Relaxed structures: R32 Ni3S2(10-11) on R-3m PdCoO2(01-15)

5 cells of Ni3S2(10-11) on 4 of PdCoO2(01-15), with [1-210] along [2-1-10]; the film is strained by +0.5% and −0.4% in the plane and +0.1% along its normal. The learned potential PET-MAD placed the film on the substrate, for up to three pairs of terminations. DFT then relaxed up to 6 Å on each side of the interface, with the rest of the substrate held and the rest of the film rigid, and the same atoms of each slab alone.

The interface (24 Co, 45 Ni, 48 O, 24 Pd and 30 S atoms), relaxed in r2SCAN+rVV10:
171
Lattice="5.634 0 0 -2.817 14.3529 0 0 0 35.84" pbc="T T F"
O 1.407 4.764 6.516
O 4.224 4.764 6.516
O -0.002 11.941 6.516
O 2.815 11.941 6.516
Co -0.001 5.932 6.735
Co 2.816 5.932 6.735
Co -1.41 13.109 6.735
Co 1.407 13.109 6.735
O 1.408 7.172 6.763
O 4.225 7.172 6.763
O -0.001 14.348 6.763
O 2.816 14.348 6.763
Pd 1.407 3.2 7.683
Pd 4.224 3.2 7.683
Pd -0.002 10.377 7.683
Pd 2.815 10.377 7.683
O 0 6.178 8.546
O 2.817 6.178 8.546
O -1.409 13.355 8.546
O 1.408 13.355 8.546
Co -0.001 0.242 8.62
Co 2.816 0.242 8.62
Co -1.41 7.418 8.62
Co 1.407 7.418 8.62
O 1.408 1.494 8.75
O 4.225 1.494 8.75
O 0 8.671 8.75
O 2.817 8.671 8.75
Pd -0.001 4.53 9.667
Pd 2.816 4.53 9.667
Pd -1.409 11.706 9.667
Pd 1.408 11.706 9.667
O 0 0.392 10.524
O 2.817 0.392 10.524
O -1.408 7.569 10.524
O 1.409 7.569 10.524
Co 1.408 1.629 10.646
Co 4.225 1.629 10.646
Co -0.001 8.806 10.646
Co 2.816 8.806 10.646
O 0 2.883 10.781
O 2.817 2.883 10.781
O -1.408 10.06 10.781
O 1.409 10.06 10.781
Pd 1.409 5.927 11.654
Pd 4.226 5.927 11.654
Pd 0 13.103 11.654
Pd 2.817 13.103 11.654
O 1.409 1.776 12.534
O 4.226 1.776 12.532
O 0.001 8.962 12.541
O 2.818 8.96 12.541
Co 0 3.024 12.658
Co 2.819 3.025 12.658
Co -1.407 10.212 12.671
Co 1.408 10.214 12.669
O 1.41 4.273 12.771
O 4.227 4.274 12.769
O 0 11.465 12.788
O 2.817 11.462 12.781
Pd 1.407 0.145 13.664
Pd 4.223 0.141 13.659
Pd 0.002 7.316 13.655
Pd 2.824 7.322 13.664
O -0.002 3.149 14.542
O 2.822 3.155 14.544
O -1.405 10.352 14.563
O 1.41 10.376 14.562
Co 1.411 4.419 14.654
Co 4.23 4.419 14.658
Co 0 11.628 14.684
Co 2.815 11.644 14.667
O 0.003 5.666 14.756
O 2.826 5.67 14.77
O -1.409 12.881 14.802
O 1.402 12.893 14.815
Pd -0.037 1.464 15.682
Pd 2.833 1.452 15.651
Pd -1.378 8.648 15.703
Pd 1.414 8.671 15.655
O 1.415 4.585 16.518
O 4.226 4.581 16.513
O 2.83 11.843 16.507
Co 0.006 5.851 16.64
Co 2.827 5.862 16.612
O -0.006 11.78 16.551
O 1.423 7.037 16.724
Co 1.395 13.038 16.749
Co -1.391 13.076 16.687
O 4.246 7.033 16.924
O -0.003 14.25 16.859
O 2.789 14.288 16.987
Pd 1.399 2.776 17.497
Pd 2.885 10.098 17.497
Pd 4.276 2.714 17.684
Pd 0.147 9.943 17.779
Ni 5.028 0.511 18.939
Ni -0.699 6.33 18.927
S 1.324 12.725 19.076
S 1.46 1.316 19.228
S 4.361 4.316 19.331
Ni -0.69 11.861 19.27
S 1.337 6.933 19.4
Ni 2.017 8.966 19.395
S -1.517 9.753 19.384
Ni 2.485 3.359 19.581
Ni 0.053 2.721 20.144
Ni 2.677 11.255 20.141
Ni -0.054 14.128 20.085
Ni 2.816 5.611 20.302
Ni -0.148 8.352 20.283
S 4.261 1.171 21.109
S -1.451 12.693 21.186
Ni 2.1 13.428 21.161
S 1.432 4.087 21.319
Ni -0.657 4.849 21.327
S 1.321 9.838 21.332
Ni -0.79 10.537 21.335
Ni 2.129 1.822 21.369
S 4.151 6.996 21.359
Ni 2.015 7.656 21.399
Ni 4.89 0.537 23.229
S 1.349 1.257 23.32
Ni 2.085 3.409 23.296
S 4.187 4.143 23.313
Ni -0.745 6.288 23.309
Ni 2.059 9.177 23.304
S -1.476 9.903 23.331
Ni -0.756 12.06 23.257
S 1.361 12.785 23.258
S 1.339 7.007 23.36
Ni -0.085 2.705 24.304
Ni 2.732 5.576 24.304
Ni -0.085 8.447 24.304
Ni 2.732 11.317 24.304
Ni -0.085 14.188 24.304
S 4.167 1.268 25.285
Ni 2.067 1.988 25.33
S 1.35 4.139 25.285
Ni -0.75 4.859 25.33
S 4.167 7.009 25.285
Ni 2.067 7.729 25.33
S 1.35 9.88 25.285
Ni -0.75 10.6 25.33
S -1.467 12.75 25.285
Ni 2.067 13.47 25.33
Ni 4.876 0.638 27.265
S 1.363 1.326 27.328
Ni 2.059 3.508 27.265
S 4.18 4.197 27.328
Ni -0.758 6.379 27.265
S 1.363 7.067 27.328
Ni 2.059 9.249 27.265
S -1.454 9.938 27.328
Ni -0.758 12.12 27.265
S 1.363 12.809 27.328
Ni -0.061 2.726 28.358
Ni 2.756 5.596 28.358
Ni -0.061 8.467 28.358
Ni 2.756 11.337 28.358
Ni -0.061 14.208 28.358
Ni 2.216 2.074 29.221
Ni -0.601 4.945 29.221
Ni 2.216 7.815 29.221
Ni -0.601 10.686 29.221
Ni 2.216 13.556 29.221
S 4.21 1.23 29.348
S 1.393 4.1 29.348
S 4.21 6.971 29.348
S 1.393 9.841 29.348
S -1.424 12.712 29.348

The strained slab of R32 Ni3S2(10-11) alone (45 Ni and 30 S atoms), relaxed in r2SCAN+rVV10:
75
Lattice="5.634 0 0 -2.817 14.3529 0 0 0 24" pbc="T T F"
S 1.41 1.346 6.937
S 4.227 4.216 6.937
S 1.41 7.087 6.937
S -1.407 9.958 6.937
S 1.41 12.828 6.937
Ni 5.042 0.504 7.085
Ni 2.226 3.374 7.085
Ni -0.592 6.245 7.085
Ni 2.225 9.116 7.085
Ni -0.591 11.986 7.085
Ni -0.05 2.723 7.951
Ni 2.767 5.594 7.951
Ni -0.05 8.465 7.951
Ni 2.767 11.335 7.951
Ni -0.05 14.206 7.951
S 4.189 1.266 8.97
Ni 2.077 1.951 9.041
S 1.372 4.137 8.969
Ni -0.74 4.822 9.04
S 4.189 7.008 8.969
Ni 2.077 7.693 9.041
S 1.372 9.878 8.969
Ni -0.74 10.563 9.041
S -1.445 12.749 8.969
Ni 2.077 13.434 9.041
Ni 4.895 0.594 10.974
S 1.362 1.314 11.018
Ni 2.078 3.464 10.974
S 4.179 4.185 11.018
Ni -0.739 6.335 10.974
S 1.362 7.055 11.018
Ni 2.078 9.205 10.974
S -1.455 9.926 11.018
Ni -0.739 12.076 10.974
S 1.362 12.796 11.018
Ni -0.075 2.744 12.002
Ni 2.742 5.614 12.002
Ni -0.075 8.485 12.002
Ni 2.742 11.355 12.002
Ni -0.075 14.226 12.002
S 4.177 1.306 12.983
Ni 2.077 2.026 13.028
S 1.36 4.177 12.983
Ni -0.74 4.897 13.028
S 4.177 7.047 12.983
Ni 2.077 7.767 13.028
S 1.36 9.918 12.983
Ni -0.74 10.638 13.028
S -1.457 12.789 12.983
Ni 2.077 13.509 13.028
Ni 4.886 0.676 14.963
S 1.373 1.364 15.026
Ni 2.069 3.547 14.963
S 4.19 4.235 15.026
Ni -0.748 6.417 14.963
S 1.373 7.106 15.026
Ni 2.069 9.288 14.963
S -1.444 9.976 15.026
Ni -0.748 12.158 14.963
S 1.373 12.847 15.026
Ni -0.051 2.764 16.055
Ni 2.766 5.635 16.055
Ni -0.051 8.505 16.055
Ni 2.766 11.376 16.055
Ni -0.051 14.246 16.055
Ni 2.226 2.112 16.918
Ni -0.591 4.983 16.918
Ni 2.226 7.853 16.918
Ni -0.591 10.724 16.918
Ni 2.226 13.595 16.918
S 4.22 1.268 17.046
S 1.403 4.138 17.046
S 4.22 7.009 17.046
S 1.403 9.88 17.046
S -1.414 12.75 17.046

The interface (24 Co, 45 Ni, 48 O, 24 Pd and 30 S atoms), relaxed in r2SCAN+rVV10:
171
Lattice="5.634 0 0 -2.817 14.3529 0 0 0 36" pbc="T T F"
Pd 1.414 3.227 6.519
Pd 4.231 3.227 6.519
Pd 0.006 10.404 6.519
Pd 2.823 10.404 6.519
O -0.002 6.143 7.194
O 2.815 6.143 7.194
O -1.411 13.319 7.194
O 1.406 13.319 7.194
Co -0.001 0.137 7.402
Co 2.816 0.137 7.402
Co -1.409 7.313 7.402
Co 1.408 7.313 7.402
O 1.407 1.421 7.456
O 4.224 1.421 7.456
O -0.001 8.598 7.456
O 2.816 8.598 7.456
Pd -0.001 4.577 8.405
Pd 2.816 4.577 8.405
Pd -1.409 11.754 8.405
Pd 1.408 11.754 8.405
O -0.001 0.373 9.239
O 2.816 0.373 9.239
O -1.409 7.55 9.239
O 1.408 7.55 9.239
Co 1.407 1.625 9.355
Co 4.224 1.625 9.355
Co -0.002 8.802 9.355
Co 2.815 8.802 9.355
O -0.001 2.878 9.492
O 2.816 2.878 9.492
O -1.409 10.055 9.492
O 1.408 10.055 9.492
Pd 1.409 5.912 10.384
Pd 4.226 5.912 10.384
Pd 0 13.089 10.384
Pd 2.817 13.089 10.384
O 1.409 1.768 11.24
O 4.226 1.768 11.24
O 0 8.944 11.24
O 2.817 8.944 11.24
Co -0.001 3.014 11.377
Co 2.816 3.014 11.377
Co -1.41 10.191 11.377
Co 1.407 10.191 11.377
O 1.408 4.268 11.502
O 4.225 4.268 11.502
O 0 11.445 11.502
O 2.817 11.445 11.502
Pd 1.409 0.133 12.381
Pd 4.225 0.133 12.381
Pd 0 7.309 12.381
Pd 2.817 7.309 12.381
O 0.008 3.16 13.258
O 2.827 3.161 13.254
O -1.421 10.342 13.269
O 1.399 10.341 13.266
Co 1.422 4.414 13.378
Co 4.24 4.414 13.377
Co -0.016 11.597 13.405
Co 2.8 11.596 13.404
O 0.016 5.666 13.51
O 2.83 5.656 13.47
O -1.425 12.849 13.533
O 1.391 12.844 13.513
Pd -0.022 1.52 14.377
Pd 2.797 1.516 14.373
Pd -1.391 8.694 14.382
Pd 1.427 8.697 14.389
O 4.254 4.544 15.247
O 1.444 4.543 15.25
O -0.034 11.745 15.302
O 2.778 11.727 15.3
Co 0.044 5.773 15.402
Co 2.856 5.798 15.357
Co -1.46 12.987 15.43
Co 1.363 13.007 15.423
O -1.354 7.026 15.461
O 1.446 7.04 15.492
O -0.055 14.249 15.509
O 2.768 14.245 15.499
Pd 1.39 2.862 16.331
Pd 4.179 2.897 16.361
Pd 0.027 10.051 16.367
Pd 2.842 10.056 16.434
O 2.888 5.925 17.18
Co 5.565 0.129 17.349
Co -1.348 7.17 17.31
Co 1.49 7.184 17.334
O 1.353 13.195 17.272
Co 2.756 0.076 17.398
O 0.087 5.903 17.361
O 0.065 8.373 17.366
O -1.509 13.202 17.361
O 1.34 1.309 17.492
O 4.133 1.336 17.565
O 2.903 8.386 17.561
Ni 0.49 5.173 19.238
Ni 3.621 2.036 19.301
Ni -2.122 13.34 19.329
S -0.077 3.075 19.381
Ni 3.329 7.897 19.426
S 2.572 11.356 19.422
Ni 0.532 10.691 19.48
S 2.602 5.785 19.608
S -0.232 8.683 19.63
S -0.156 14.268 19.581
Ni 1.214 1.424 20.283
Ni 4.035 4.326 20.378
Ni 1.258 12.85 20.432
Ni 1.171 7.238 20.45
Ni -1.669 10.049 20.49
S 2.71 2.805 21.294
S 2.71 14.293 21.349
Ni 0.587 3.619 21.392
S -0.178 5.736 21.4
Ni 3.431 0.693 21.47
Ni 3.34 6.478 21.512
S 2.625 8.613 21.509
S -0.184 11.477 21.471
Ni -2.269 12.176 21.481
Ni 0.524 9.346 21.565
Ni 3.389 2.221 23.404
S -0.136 2.946 23.436
Ni 0.563 5.081 23.413
Ni -2.246 13.703 23.419
S 2.67 0.084 23.469
S 2.653 5.797 23.488
Ni 3.379 7.95 23.468
S -0.169 8.674 23.511
Ni 0.557 10.843 23.466
S 2.655 11.557 23.482
Ni 1.227 1.501 24.46
Ni 4.044 4.371 24.46
Ni 1.227 7.242 24.46
Ni -1.59 10.112 24.46
Ni 1.227 12.983 24.46
S 5.479 0.063 25.441
S 2.662 2.934 25.441
S -0.155 5.804 25.441
S 2.662 8.675 25.441
S -0.155 11.546 25.441
Ni 3.378 0.783 25.486
Ni 0.561 3.654 25.486
Ni 3.378 6.524 25.486
Ni 0.561 9.395 25.486
Ni -2.256 12.266 25.486
Ni 3.37 2.304 27.421
Ni 0.553 5.174 27.421
Ni 3.37 8.045 27.421
Ni 0.553 10.915 27.421
Ni -2.264 13.786 27.421
S 2.675 0.122 27.484
S -0.142 2.992 27.484
S 2.675 5.863 27.484
S -0.142 8.733 27.484
S 2.675 11.604 27.484
Ni 1.25 1.521 28.514
Ni 4.067 4.392 28.514
Ni 1.25 7.262 28.514
Ni -1.567 10.133 28.514
Ni 1.25 13.003 28.514
Ni 3.528 0.869 29.376
Ni 0.711 3.74 29.376
Ni 3.528 6.61 29.376
Ni 0.711 9.481 29.376
Ni -2.106 12.352 29.376
S 5.522 0.025 29.504
S 2.705 2.895 29.504
S -0.112 5.766 29.504
S 2.705 8.637 29.504
S -0.112 11.507 29.504
